Relaxed structures from a DFT study of the recoil ejection of Cl from the surface of Si(111), with one H on each top Si atom, then modified (added HCl: 2.6 per nm²)

They can include metastable forms, forms that only their symmetry keeps from distorting, and reference structures, such as a clean host or a free molecule. Many lattices were held, and may come from another functional. Learned potentials proposed many of the starting structures, and made any amorphous part.

A slab (3 Cl, 21 H and 54 Si atoms), relaxed in r2SCAN with the first 27 atoms held:
78
Lattice="11.531 0 0 -5.7655 9.9861 0 0 0 25.7" pbc="T T F"
H 1.922 1.11 2
H 5.765 1.11 2
H 9.609 1.11 2
H 0 4.438 2
H 3.844 4.438 2
H 7.687 4.438 2
H -1.922 7.767 2
H 1.922 7.767 2
H 5.766 7.767 2
Si 1.922 1.11 3.496
Si 5.765 1.11 3.496
Si 9.609 1.11 3.496
Si 0 4.438 3.496
Si 3.844 4.438 3.496
Si 7.687 4.438 3.496
Si -1.922 7.767 3.496
Si 1.922 7.767 3.496
Si 5.766 7.767 3.496
Si 0 0 4.28
Si 3.844 0 4.28
Si 7.687 0 4.28
Si -1.922 3.329 4.28
Si 1.922 3.329 4.28
Si 5.766 3.329 4.28
Si -3.844 6.657 4.28
Si 0 6.657 4.28
Si 3.844 6.657 4.28
Si 3.846 0.003 6.631
Si 7.688 0.007 6.628
Si 1.922 3.322 6.629
Si 5.759 3.335 6.632
Si 9.599 3.337 6.627
Si 3.837 6.645 6.625
Si -3.835 6.663 6.649
Si -0.005 6.656 6.628
Si 5.766 9.97 6.623
Si -0.012 2.208 7.369
Si 3.843 2.218 7.427
Si 7.683 2.232 7.416
Si -1.914 5.54 7.448
Si 1.909 5.537 7.406
Si 5.768 5.556 7.426
Si -3.84 8.89 7.437
Si 0.007 8.877 7.402
Si 3.841 8.864 7.39
H -0.024 2.198 8.867
Si 1.917 5.538 9.747
Si 3.869 8.805 9.722
Si 0.025 8.879 9.741
Si 3.889 2.233 9.779
Si 7.656 2.308 9.766
Si -1.886 5.525 9.814
Si 5.749 5.589 9.784
Si -3.838 8.916 9.794
H 9.695 0.209 10.215
H 8.941 1.789 10.277
Si 5.806 1.102 10.528
Si 3.837 4.457 10.528
Si 7.659 4.5 10.544
Si -1.898 7.781 10.516
Si 1.937 7.755 10.508
Si 5.78 7.787 10.544
Si 2.162 1.047 10.822
Si 0.052 4.61 10.833
H -0.909 1.58 11.447
Si 0.34 2.364 11.552
H 5.784 1.055 12.016
H 3.759 4.484 12.016
H 1.941 7.744 12
H -1.85 7.819 12.003
H 5.713 7.807 12.033
H 2.79 0.665 12.126
H 0.071 5.348 12.135
Si 7.652 4.441 12.885
H 0.636 2.526 13.003
Cl 9.243 3.364 13.594
Cl 5.969 3.567 13.653
Cl 7.78 6.313 13.702
